Relaxed structures from a DFT study of Ni substituting for Si at the (011) twin boundary in MnP-type NiSi

They can include metastable forms and reference structures, such as a clean host or a free molecule. Learned potentials proposed many of the starting structures, and made any amorphous part.

A slab (81 Ni and 79 Si atoms), relaxed in r2SCAN with the first 24 atoms held:
160
Lattice="5.111 6.4961 0 -5.111 6.4961 0 0 0 40.47" pbc="T T F"
Si -0.293 2.347 19.711
Si 0.298 5.595 19.711
Si -0.293 8.843 19.711
Si 0.298 12.091 19.711
Si -2.95 4.055 20.719
Si 2.161 4.055 20.719
Si -2.156 7.303 20.719
Si 2.955 7.303 20.719
Ni 1.278 2.13 21.662
Ni -1.276 2.772 21.68
Ni -1.273 5.379 21.662
Ni 3.838 5.378 21.662
Ni -3.829 6.02 21.68
Ni 1.282 6.02 21.68
Ni 1.278 8.627 21.662
Ni -1.276 9.268 21.68
Si -0.399 0.802 22.62
Si 0.404 4.05 22.62
Si -0.399 7.298 22.62
Si 0.404 10.546 22.62
Si -2.842 5.568 23.636
Si 2.269 5.568 23.636
Si -2.263 8.816 23.636
Si 2.848 8.816 23.636
Si -2.956 5.702 6.502
Si 2.155 5.702 6.502
Si -2.15 8.951 6.502
Si 2.961 8.951 6.503
Ni 1.283 3.756 7.286
Ni -1.279 7.004 7.285
Ni 3.833 7.004 7.285
Ni 1.283 10.252 7.286
Ni -1.343 4.393 7.514
Ni -3.763 7.64 7.513
Ni 1.348 7.64 7.513
Ni -1.343 10.889 7.514
Si -0.347 2.455 8.21
Si 0.352 5.703 8.211
Si -0.347 8.951 8.21
Si 0.352 12.2 8.211
Si -2.885 4.218 9.261
Si 2.226 4.218 9.261
Si -2.221 7.466 9.26
Si 2.89 7.466 9.261
Ni 1.233 2.284 10.027
Ni -1.228 5.532 10.027
Ni 3.883 5.532 10.027
Ni 1.233 8.78 10.027
Ni -1.305 2.859 10.344
Ni -3.801 6.107 10.345
Ni 1.31 6.107 10.344
Ni -1.305 9.355 10.344
Si -0.355 0.922 11.129
Si 0.36 4.17 11.129
Si -0.355 7.418 11.129
Si 0.36 10.666 11.129
Si -2.197 5.811 12.093
Si 2.914 5.811 12.093
Si -2.909 9.059 12.092
Si 2.202 9.059 12.092
Ni -1.236 3.868 12.881
Ni -3.87 7.116 12.881
Ni 1.241 7.116 12.881
Ni -1.236 10.364 12.881
Ni 1.319 4.452 13.208
Ni -1.314 7.701 13.209
Ni 3.797 7.701 13.208
Ni 1.319 10.948 13.208
Si 0.365 2.508 13.998
Si -0.36 5.756 13.998
Si 0.365 9.004 13.998
Si -0.36 12.252 13.998
Si -2.194 4.117 14.962
Si 2.917 4.117 14.962
Si -2.912 7.364 14.962
Si 2.199 7.364 14.962
Ni -1.236 2.171 15.737
Ni -3.87 5.419 15.737
Ni 1.241 5.419 15.738
Ni -1.236 8.667 15.738
Ni 1.317 2.751 16.084
Ni -1.312 6 16.085
Ni 3.799 5.999 16.084
Ni 1.317 9.248 16.084
Si 0.368 0.805 16.876
Si -0.364 4.052 16.876
Si 0.369 7.301 16.876
Si -0.363 10.549 16.876
Si -2.904 5.648 17.825
Si 2.207 5.648 17.825
Si -2.203 8.897 17.825
Si 2.908 8.896 17.824
Ni 1.242 3.717 18.6
Ni -1.237 6.965 18.601
Ni 3.874 6.965 18.601
Ni 1.242 10.213 18.6
Ni -1.334 4.27 18.977
Ni -3.772 7.518 18.977
Ni 1.339 7.519 18.978
Ni -1.334 10.767 18.977
Ni -1.216 4.236 24.356
Ni -3.888 7.49 24.36
Ni 1.218 7.489 24.352
Ni -1.216 10.731 24.359
Ni 1.318 3.691 24.745
Ni -1.317 6.941 24.744
Ni 3.8 6.939 24.74
Ni 1.316 10.185 24.741
Si -0.336 2.368 25.516
Si 0.337 5.622 25.505
Si -0.341 8.862 25.531
Si 0.352 12.117 25.509
Si -2.186 4.01 26.464
Si 2.925 4.003 26.468
Si 2.188 7.247 26.457
Si -2.918 7.271 26.474
Ni 3.878 5.955 27.247
Ni 1.24 2.705 27.283
Ni -1.246 5.961 27.276
Ni 1.256 9.193 27.263
Ni -1.319 2.108 27.583
Ni -3.778 5.381 27.587
Ni 1.312 5.371 27.557
Ni -1.314 8.624 27.623
Si -0.388 4.06 28.345
Si -0.316 10.571 28.331
Si 0.338 0.805 28.399
Si 0.372 7.306 28.385
Si 2.925 5.654 29.34
Si -2.206 5.647 29.366
Si -2.932 8.882 29.378
Si 2.212 8.895 29.361
Ni 1.195 4.37 29.955
Ni -1.24 7.571 30.119
Ni 3.879 7.587 30.189
Ni 1.257 10.823 30.153
Ni -1.282 10.204 30.294
Ni -1.316 3.754 30.447
Ni 1.336 7.01 30.447
Ni -3.827 6.986 30.457
Si 0.447 2.533 31.228
Si -0.29 5.68 31.204
Si 0.303 8.938 31.247
Si -0.408 12.1 31.236
Ni 2.181 3.902 32.119
Si -2.202 7.175 32.245
Si -2.889 3.906 32.271
Si 2.891 7.154 32.288
Ni -1.193 2.591 32.938
Ni -3.894 5.831 32.904
Ni 1.172 5.973 32.997
Ni -1.2 9.083 33.018
Ni 1.266 1.863 33.215
Ni -1.273 5.227 33.169
Ni 3.804 5.245 33.248
Ni 1.296 8.509 33.216
Si 0.534 3.929 33.564
Si -0.399 0.647 33.932
Si -0.42 7.196 33.941
Si 0.375 10.445 33.921

A slab (81 Ni and 79 Si atoms), relaxed in r2SCAN with the first 24 atoms held:
160
Lattice="5.111 6.4961 0 -5.111 6.4961 0 0 0 40.47" pbc="T T F"
Si -0.293 2.347 19.711
Si 0.298 5.595 19.711
Si -0.293 8.843 19.711
Si 0.298 12.091 19.711
Si -2.95 4.055 20.719
Si 2.161 4.055 20.719
Si -2.156 7.303 20.719
Si 2.955 7.303 20.719
Ni 1.278 2.13 21.662
Ni -1.276 2.772 21.68
Ni -1.273 5.379 21.662
Ni 3.838 5.378 21.662
Ni -3.829 6.02 21.68
Ni 1.282 6.02 21.68
Ni 1.278 8.627 21.662
Ni -1.276 9.268 21.68
Si -0.399 0.802 22.62
Si 0.404 4.05 22.62
Si -0.399 7.298 22.62
Si 0.404 10.546 22.62
Si -2.842 5.568 23.636
Si 2.269 5.568 23.636
Si -2.263 8.816 23.636
Si 2.848 8.816 23.636
Si -2.957 5.704 6.501
Si 2.155 5.704 6.501
Si -2.151 8.953 6.502
Si 2.96 8.953 6.502
Ni 1.283 3.757 7.285
Ni -1.279 7.006 7.284
Ni 3.832 7.005 7.285
Ni 1.283 10.254 7.285
Ni -1.343 4.394 7.513
Ni -3.764 7.642 7.512
Ni 1.348 7.642 7.513
Ni -1.343 10.891 7.513
Si -0.347 2.457 8.21
Si 0.351 5.705 8.21
Si -0.347 8.953 8.21
Si 0.352 12.201 8.21
Si -2.886 4.22 9.261
Si 2.225 4.22 9.26
Si -2.221 7.467 9.26
Si 2.89 7.467 9.26
Ni 1.233 2.285 10.026
Ni -1.229 5.534 10.026
Ni 3.882 5.534 10.026
Ni 1.233 8.782 10.026
Ni -1.305 2.861 10.344
Ni -3.802 6.109 10.344
Ni 1.309 6.109 10.344
Ni -1.305 9.357 10.343
Si -0.355 0.924 11.129
Si 0.36 4.172 11.128
Si -0.356 7.42 11.129
Si 0.36 10.668 11.128
Si -2.198 5.813 12.092
Si 2.913 5.813 12.092
Si -2.909 9.06 12.092
Si 2.202 9.06 12.092
Ni -1.237 3.869 12.881
Ni -3.87 7.117 12.881
Ni 1.241 7.117 12.881
Ni -1.237 10.365 12.88
Ni 1.319 4.453 13.208
Ni -1.314 7.702 13.209
Ni 3.797 7.702 13.208
Ni 1.318 10.95 13.208
Si 0.365 2.509 13.997
Si -0.36 5.757 13.997
Si 0.364 9.005 13.998
Si -0.36 12.253 13.997
Si -2.194 4.118 14.961
Si 2.917 4.117 14.961
Si -2.913 7.365 14.962
Si 2.198 7.365 14.961
Ni -1.237 2.172 15.736
Ni -3.87 5.42 15.737
Ni 1.241 5.42 15.737
Ni -1.237 8.667 15.739
Ni 1.317 2.752 16.084
Ni -1.312 6 16.084
Ni 3.799 6 16.084
Ni 1.317 9.248 16.084
Si 0.367 0.805 16.875
Si -0.364 4.053 16.876
Si 0.369 7.301 16.875
Si -0.364 10.549 16.876
Si -2.903 5.648 17.824
Si 2.208 5.648 17.824
Si -2.203 8.897 17.826
Si 2.909 8.896 17.824
Ni 1.242 3.717 18.6
Ni -1.238 6.965 18.6
Ni 3.874 6.964 18.601
Ni 1.242 10.213 18.6
Ni -1.334 4.27 18.977
Ni -3.773 7.518 18.976
Ni 1.339 7.519 18.976
Ni -1.334 10.767 18.978
Ni -3.89 7.491 24.35
Ni -1.216 4.239 24.369
Ni 1.217 7.486 24.36
Ni -1.216 10.734 24.351
Ni 1.314 3.69 24.74
Ni -1.314 6.941 24.746
Ni 3.797 6.941 24.738
Ni 1.322 10.186 24.742
Si -0.342 2.364 25.521
Si 0.335 5.617 25.521
Si -0.343 8.871 25.524
Si 0.35 12.12 25.497
Si -2.164 4.004 26.483
Si 2.911 4.017 26.463
Si -2.913 7.27 26.464
Si 2.188 7.251 26.462
Ni 3.876 5.977 27.242
Ni 1.225 2.703 27.259
Ni -1.242 5.951 27.3
Ni 1.267 9.193 27.257
Ni -1.317 2.114 27.606
Ni -3.764 5.387 27.565
Ni 1.301 5.372 27.593
Ni -1.319 8.635 27.603
Si -0.297 10.586 28.266
Si 0.347 0.808 28.429
Si -0.341 4.04 28.434
Si 0.365 7.324 28.389
Si 2.875 5.678 29.327
Si -2.942 8.889 29.313
Si -2.242 5.606 29.371
Si 2.175 8.883 29.378
Ni 1.223 4.339 30.145
Ni -1.245 7.528 30.058
Ni 3.851 7.58 30.189
Ni -1.248 10.283 30.181
Ni 1.243 10.789 30.191
Ni -1.342 3.717 30.496
Ni -3.819 6.976 30.498
Ni 1.29 7.017 30.478
Si -0.367 5.677 31.163
Si -0.399 12.114 31.18
Si 0.314 2.45 31.364
Si 0.075 8.92 31.372
Ni -2.587 9.049 31.569
Si 2.842 7.023 32.254
Si 2.169 10.222 32.277
Si -2.232 6.994 32.444
Ni 1.184 5.731 32.843
Ni -1.27 2.381 32.935
Ni -3.986 5.65 32.894
Ni -1.266 5.036 33.061
Ni 3.705 5.005 33.142
Ni 1.205 8.331 33.194
Ni 1.168 1.653 33.356
Si 1.832 3.729 33.42
Ni -1.269 8.887 33.561
Si 0.38 10.312 33.945
Si -0.336 6.851 34.02
Si 4.583 6.94 33.962

A slab (80 Ni and 80 Si atoms), relaxed in r2SCAN with the first 24 atoms held:
160
Lattice="5.111 6.4961 0 -5.111 6.4961 0 0 0 40.47" pbc="T T F"
Si -0.293 2.347 19.711
Si 0.298 5.595 19.711
Si -0.293 8.843 19.711
Si 0.298 12.091 19.711
Si -2.95 4.055 20.719
Si 2.161 4.055 20.719
Si -2.156 7.303 20.719
Si 2.955 7.303 20.719
Ni 1.278 2.13 21.662
Ni -1.276 2.772 21.68
Ni -1.273 5.379 21.662
Ni 3.838 5.378 21.662
Ni -3.829 6.02 21.68
Ni 1.282 6.02 21.68
Ni 1.278 8.627 21.662
Ni -1.276 9.268 21.68
Si -0.399 0.802 22.62
Si 0.404 4.05 22.62
Si -0.399 7.298 22.62
Si 0.404 10.546 22.62
Si -2.842 5.568 23.636
Si 2.269 5.568 23.636
Si -2.263 8.816 23.636
Si 2.848 8.816 23.636
Si -2.959 5.704 6.502
Si 2.152 5.705 6.502
Si -2.153 8.953 6.503
Si 2.958 8.953 6.503
Ni 1.281 3.758 7.286
Ni -1.281 7.006 7.285
Ni 3.83 7.006 7.285
Ni 1.281 10.254 7.286
Ni -1.345 4.395 7.514
Ni -3.766 7.643 7.513
Ni 1.345 7.643 7.513
Ni -1.345 10.891 7.514
Si -0.349 2.457 8.211
Si 0.349 5.706 8.211
Si -0.35 8.954 8.211
Si 0.349 12.202 8.211
Si -2.888 4.22 9.261
Si 2.223 4.22 9.261
Si -2.223 7.468 9.261
Si 2.888 7.468 9.261
Ni 1.231 2.286 10.027
Ni -1.23 5.534 10.027
Ni 3.881 5.534 10.027
Ni 1.231 8.782 10.027
Ni -1.307 2.861 10.344
Ni -3.804 6.109 10.345
Ni 1.307 6.109 10.345
Ni -1.307 9.358 10.344
Si -0.357 0.924 11.129
Si 0.358 4.173 11.129
Si -0.357 7.42 11.129
Si 0.358 10.669 11.129
Si -2.199 5.813 12.093
Si 2.912 5.814 12.093
Si -2.911 9.061 12.093
Si 2.2 9.061 12.093
Ni -1.238 3.87 12.882
Ni -3.872 7.118 12.881
Ni 1.239 7.118 12.881
Ni -1.238 10.366 12.882
Ni 1.317 4.454 13.209
Ni -1.316 7.702 13.209
Ni 3.795 7.703 13.209
Ni 1.317 10.95 13.208
Si 0.363 2.51 13.998
Si -0.361 5.758 13.998
Si 0.363 9.006 13.998
Si -0.362 12.254 13.998
Si -2.195 4.118 14.962
Si 2.916 4.118 14.962
Si -2.913 7.366 14.962
Si 2.197 7.365 14.962
Ni -1.238 2.172 15.737
Ni -3.871 5.42 15.737
Ni 1.24 5.42 15.738
Ni -1.237 8.668 15.738
Ni 1.316 2.752 16.085
Ni -1.313 6.001 16.085
Ni 3.798 6.001 16.085
Ni 1.316 9.248 16.085
Si 0.367 0.806 16.876
Si -0.365 4.053 16.876
Si 0.368 7.302 16.877
Si -0.364 10.549 16.876
Si -2.904 5.648 17.825
Si 2.207 5.649 17.825
Si -2.203 8.897 17.825
Si 2.908 8.897 17.825
Ni 1.242 3.717 18.601
Ni -1.238 6.965 18.601
Ni 3.873 6.965 18.601
Ni 1.242 10.213 18.601
Ni -1.334 4.271 18.977
Ni -3.772 7.519 18.977
Ni 1.339 7.519 18.978
Ni -1.334 10.767 18.977
Ni -1.216 4.237 24.359
Ni -3.889 7.489 24.359
Ni 1.219 7.485 24.354
Ni -1.215 10.731 24.353
Ni 1.317 3.69 24.742
Ni -1.314 6.94 24.745
Ni 3.799 6.939 24.741
Ni 1.318 10.187 24.744
Si -0.34 2.368 25.511
Si 0.34 5.618 25.514
Si -0.336 8.863 25.521
Si 0.351 12.117 25.51
Si -2.186 4.009 26.467
Si 2.921 4.004 26.458
Si 2.18 7.25 26.461
Si -2.918 7.263 26.47
Ni 3.874 5.959 27.244
Ni 1.237 2.703 27.274
Ni -1.242 5.956 27.276
Ni 1.251 9.197 27.28
Ni -1.321 2.11 27.581
Ni -3.782 5.381 27.593
Ni 1.312 5.365 27.586
Ni -1.309 8.617 27.603
Si -0.345 10.576 28.332
Si 0.333 0.807 28.398
Si -0.386 4.056 28.37
Si 0.365 7.306 28.395
Si 2.924 5.685 29.324
Si -2.917 8.859 29.336
Si -2.19 5.658 29.366
Si 2.215 8.918 29.363
Ni 1.246 4.344 30.022
Ni -1.235 7.581 30.143
Ni 1.238 10.849 30.117
Ni 3.857 7.597 30.185
Ni -1.314 10.244 30.356
Ni -1.313 3.795 30.474
Ni -3.802 7.008 30.457
Ni 1.334 7.027 30.465
Si 0.363 2.474 31.228
Si 0.311 8.971 31.242
Si -0.266 5.689 31.26
Si -0.365 12.157 31.255
Si 2.244 4.004 32.04
Si -2.923 3.965 32.255
Si -2.211 7.217 32.287
Si 2.884 7.218 32.308
Ni -1.211 2.627 32.847
Ni -3.931 5.909 32.951
Ni 1.285 5.868 33.049
Ni -1.299 5.286 33.139
Ni -1.247 9.173 33.057
Ni 1.363 2.119 33.216
Ni 1.252 8.549 33.216
Ni 3.795 5.288 33.347
Si -0.341 0.826 33.9
Si -0.369 7.156 33.937
Si 0.441 10.497 34.021
Si 1.976 4.04 34.379

A slab (81 Ni and 79 Si atoms), relaxed in r2SCAN with the first 24 atoms held:
160
Lattice="5.111 6.4961 0 -5.111 6.4961 0 0 0 40.47" pbc="T T F"
Si -0.293 2.347 19.711
Si 0.298 5.595 19.711
Si -0.293 8.843 19.711
Si 0.298 12.091 19.711
Si -2.95 4.055 20.719
Si 2.161 4.055 20.719
Si -2.156 7.303 20.719
Si 2.955 7.303 20.719
Ni 1.278 2.13 21.662
Ni -1.276 2.772 21.68
Ni -1.273 5.379 21.662
Ni 3.838 5.378 21.662
Ni -3.829 6.02 21.68
Ni 1.282 6.02 21.68
Ni 1.278 8.627 21.662
Ni -1.276 9.268 21.68
Si -0.399 0.802 22.62
Si 0.404 4.05 22.62
Si -0.399 7.298 22.62
Si 0.404 10.546 22.62
Si -2.842 5.568 23.636
Si 2.269 5.568 23.636
Si -2.263 8.816 23.636
Si 2.848 8.816 23.636
Ni 0.096 5.662 6.008
Si 2.217 5.705 6.358
Si -2.881 5.708 6.46
Si -2.169 8.987 6.507
Si 2.941 8.953 6.516
Ni 1.269 3.753 7.293
Ni 3.823 7 7.255
Ni -1.285 7.076 7.287
Ni 1.287 10.284 7.262
Ni -3.747 7.633 7.51
Ni 1.311 7.657 7.489
Ni -1.348 10.919 7.473
Ni -1.329 4.367 7.567
Si -0.338 2.416 8.2
Si -0.349 9.005 8.22
Si 0.36 12.211 8.185
Si 0.362 5.715 8.267
Si 2.239 4.22 9.248
Si 2.871 7.457 9.229
Si -2.909 4.231 9.26
Si -2.22 7.465 9.276
Ni 1.234 2.289 10.028
Ni -1.23 5.53 10.038
Ni 3.883 5.538 10.021
Ni 1.228 8.78 10.018
Ni -1.308 2.865 10.314
Ni -3.809 6.113 10.342
Ni 1.317 6.112 10.36
Ni -1.307 9.357 10.362
Si -0.365 0.932 11.117
Si 0.362 4.169 11.13
Si -0.355 7.418 11.137
Si 0.356 10.672 11.129
Si -2.205 5.816 12.096
Si 2.919 5.809 12.094
Si -2.914 9.063 12.098
Si 2.204 9.058 12.081
Ni -1.24 3.872 12.873
Ni -3.877 7.119 12.878
Ni 1.244 7.115 12.883
Ni -1.236 10.362 12.885
Ni 1.317 4.453 13.214
Ni -1.316 7.703 13.213
Ni 3.796 7.703 13.205
Ni 1.317 10.947 13.209
Si 0.36 2.51 13.997
Si -0.362 5.758 13.997
Si 0.367 9.002 13.998
Si -0.361 12.253 13.998
Si -2.194 4.117 14.959
Si 2.918 4.118 14.964
Si -2.915 7.364 14.96
Si 2.2 7.364 14.961
Ni -1.237 2.171 15.738
Ni -3.871 5.419 15.738
Ni 1.24 5.419 15.738
Ni -1.237 8.667 15.736
Ni 1.315 2.752 16.083
Ni -1.313 6 16.083
Ni 3.798 6 16.085
Ni 1.318 9.248 16.084
Si 0.368 0.805 16.876
Si -0.365 4.053 16.876
Si 0.368 7.301 16.875
Si -0.364 10.547 16.875
Si -2.903 5.648 17.825
Si 2.207 5.648 17.825
Si -2.203 8.896 17.824
Si 2.908 8.896 17.825
Ni 1.242 3.717 18.6
Ni -1.238 6.964 18.6
Ni 3.874 6.965 18.6
Ni 1.243 10.213 18.6
Ni -1.334 4.27 18.978
Ni -3.772 7.518 18.977
Ni 1.339 7.518 18.977
Ni -1.333 10.766 18.976
Ni -1.216 4.241 24.361
Ni -3.891 7.487 24.355
Ni 1.222 7.486 24.359
Ni -1.214 10.737 24.358
Ni 1.319 3.691 24.739
Ni -1.311 6.938 24.743
Ni 3.798 6.94 24.745
Ni 1.319 10.188 24.745
Si -0.339 2.372 25.512
Si 0.351 5.618 25.518
Si -0.341 8.869 25.513
Si 0.346 12.116 25.517
Si -2.187 4.016 26.47
Si 2.922 4.02 26.466
Si -2.923 7.263 26.465
Si 2.191 7.266 26.47
Ni 1.244 2.715 27.26
Ni -1.237 5.96 27.256
Ni 3.871 5.957 27.271
Ni 1.239 9.214 27.27
Ni -1.315 2.13 27.588
Ni -3.797 5.382 27.596
Ni 1.322 5.386 27.605
Ni -1.319 8.631 27.589
Si 0.351 0.829 28.381
Si -0.344 4.071 28.382
Si 0.344 7.326 28.37
Si -0.36 10.566 28.398
Si -2.187 5.671 29.335
Si -2.908 8.934 29.339
Si 2.207 8.927 29.343
Si 2.926 5.683 29.357
Ni 1.259 4.375 30.139
Ni -1.252 7.607 30.131
Ni 3.874 7.626 30.149
Ni 1.253 10.86 30.11
Ni -1.309 3.792 30.44
Ni -3.781 7.03 30.425
Ni 1.318 7.036 30.41
Ni -1.345 10.285 30.466
Si 0.385 2.5 31.192
Si -0.32 5.713 31.194
Si 0.324 8.975 31.201
Si -0.326 12.204 31.189
Si -2.904 3.913 32.242
Si 2.883 7.177 32.234
Si -2.204 7.141 32.263
Si 2.077 3.916 32.44
Ni -1.207 2.561 32.79
Ni 1.226 5.919 32.847
Ni -3.921 5.832 32.923
Ni -1.231 9.101 32.941
Ni 1.316 1.913 33.086
Ni -1.287 5.227 33.094
Ni 3.812 5.22 33.136
Ni 1.269 8.498 33.162
Si -0.389 0.722 33.846
Si -0.358 7.107 33.882
Si 0.37 10.425 33.901

A slab (81 Ni and 79 Si atoms), relaxed in r2SCAN with the first 24 atoms held:
160
Lattice="5.111 6.4961 0 -5.111 6.4961 0 0 0 40.47" pbc="T T F"
Si -0.293 2.347 19.711
Si 0.298 5.595 19.711
Si -0.293 8.843 19.711
Si 0.298 12.091 19.711
Si -2.95 4.055 20.719
Si 2.161 4.055 20.719
Si -2.156 7.303 20.719
Si 2.955 7.303 20.719
Ni 1.278 2.13 21.662
Ni -1.276 2.772 21.68
Ni -1.273 5.379 21.662
Ni 3.838 5.378 21.662
Ni -3.829 6.02 21.68
Ni 1.282 6.02 21.68
Ni 1.278 8.627 21.662
Ni -1.276 9.268 21.68
Si -0.399 0.802 22.62
Si 0.404 4.05 22.62
Si -0.399 7.298 22.62
Si 0.404 10.546 22.62
Si -2.842 5.568 23.636
Si 2.269 5.568 23.636
Si -2.263 8.816 23.636
Si 2.848 8.816 23.636
Si -2.97 5.624 6.604
Si 2.176 5.558 6.636
Si -2.168 8.857 6.6
Si 2.948 8.854 6.77
Ni 3.944 6.854 6.962
Ni -1.287 6.907 7.333
Ni 1.269 7.519 7.287
Ni 1.255 3.639 7.426
Ni 1.258 10.182 7.352
Ni -1.322 4.314 7.611
Ni -3.769 7.556 7.583
Ni -1.34 10.771 7.606
Si -0.316 8.822 8.237
Si -0.382 2.283 8.32
Si 0.381 5.685 8.292
Si 0.28 12.151 8.256
Ni 3.023 7.449 9.093
Si -2.902 4.174 9.318
Si 2.225 4.218 9.349
Si -2.218 7.423 9.304
Ni 1.239 8.744 10.049
Ni 1.24 2.252 10.063
Ni 3.943 5.386 10.111
Ni -1.241 5.505 10.052
Ni -1.289 2.908 10.406
Ni -3.821 6.082 10.36
Ni 1.321 6.062 10.411
Ni -1.299 9.29 10.363
Si -0.497 0.886 10.999
Si -0.334 7.378 11.143
Si 0.367 4.155 11.168
Si 0.385 10.6 11.157
Si -2.212 5.795 12.102
Si 2.922 5.792 12.104
Si -2.898 9.038 12.106
Si 2.228 9.013 12.078
Ni -1.243 3.851 12.907
Ni -3.898 7.106 12.852
Ni 1.251 7.092 12.903
Ni -1.227 10.342 12.892
Ni 1.323 4.433 13.239
Ni -1.312 7.681 13.219
Ni 3.799 7.677 13.212
Ni 1.324 10.921 13.23
Si 0.36 2.482 13.989
Si -0.365 5.737 14.002
Si 0.372 8.977 14
Si -0.35 12.236 13.999
Si -2.922 7.348 14.94
Si -2.192 4.106 14.976
Si 2.927 4.113 14.97
Si 2.207 7.358 14.969
Ni -1.231 2.162 15.748
Ni -3.869 5.408 15.75
Ni 1.242 5.412 15.74
Ni -1.241 8.655 15.735
Ni 1.317 2.743 16.073
Ni -1.315 5.995 16.086
Ni 3.804 5.994 16.087
Ni 1.316 9.241 16.088
Si 0.375 0.798 16.876
Si -0.361 4.047 16.877
Si 0.368 7.293 16.876
Si -0.367 10.538 16.877
Si -2.901 5.648 17.83
Si 2.208 5.648 17.825
Si -2.206 8.894 17.821
Si 2.909 8.896 17.829
Ni 1.243 3.716 18.599
Ni -1.237 6.966 18.601
Ni 3.874 6.965 18.6
Ni 1.242 10.212 18.601
Ni -1.333 4.27 18.98
Ni -3.772 7.519 18.978
Ni 1.338 7.518 18.978
Ni -1.334 10.765 18.978
Ni -1.215 4.238 24.355
Ni -3.89 7.487 24.355
Ni 1.221 7.487 24.355
Ni -1.215 10.735 24.355
Ni 1.318 3.692 24.743
Ni -1.312 6.94 24.743
Ni 3.799 6.94 24.743
Ni 1.318 10.188 24.743
Si -0.34 2.371 25.515
Si 0.346 5.62 25.515
Si -0.34 8.867 25.516
Si 0.346 12.116 25.516
Si -2.186 4.019 26.464
Si 2.925 4.019 26.464
Si -2.919 7.267 26.464
Si 2.192 7.267 26.464
Ni 1.244 2.716 27.267
Ni -1.238 5.964 27.267
Ni 3.873 5.964 27.267
Ni 1.244 9.212 27.267
Ni -1.315 2.133 27.596
Ni -3.79 5.381 27.596
Ni 1.321 5.381 27.596
Ni -1.315 8.63 27.596
Si 0.357 0.828 28.376
Si -0.351 4.076 28.376
Si 0.357 7.324 28.376
Si -0.351 10.572 28.376
Si -2.192 5.677 29.345
Si 2.919 5.677 29.345
Si -2.913 8.925 29.345
Si 2.198 8.925 29.345
Ni 1.252 4.368 30.131
Ni -1.246 7.616 30.131
Ni 3.865 7.616 30.131
Ni 1.252 10.864 30.131
Ni -1.32 3.787 30.439
Ni -3.785 7.035 30.439
Ni 1.326 7.035 30.439
Ni -1.32 10.283 30.438
Si 0.34 2.475 31.21
Si -0.333 5.723 31.21
Si 0.34 8.971 31.21
Si -0.333 12.219 31.21
Si -2.898 3.957 32.261
Si 2.213 3.957 32.261
Si -2.207 7.205 32.262
Si 2.904 7.205 32.262
Ni -1.206 2.645 32.952
Ni -3.899 5.893 32.953
Ni 1.212 5.893 32.953
Ni -1.206 9.141 32.952
Ni 1.279 2.01 33.189
Ni -1.272 5.258 33.189
Ni 3.839 5.258 33.189
Ni 1.279 8.507 33.189
Si -0.4 0.708 33.965
Si 0.406 3.956 33.965
Si -0.4 7.205 33.965
Si 0.406 10.452 33.965
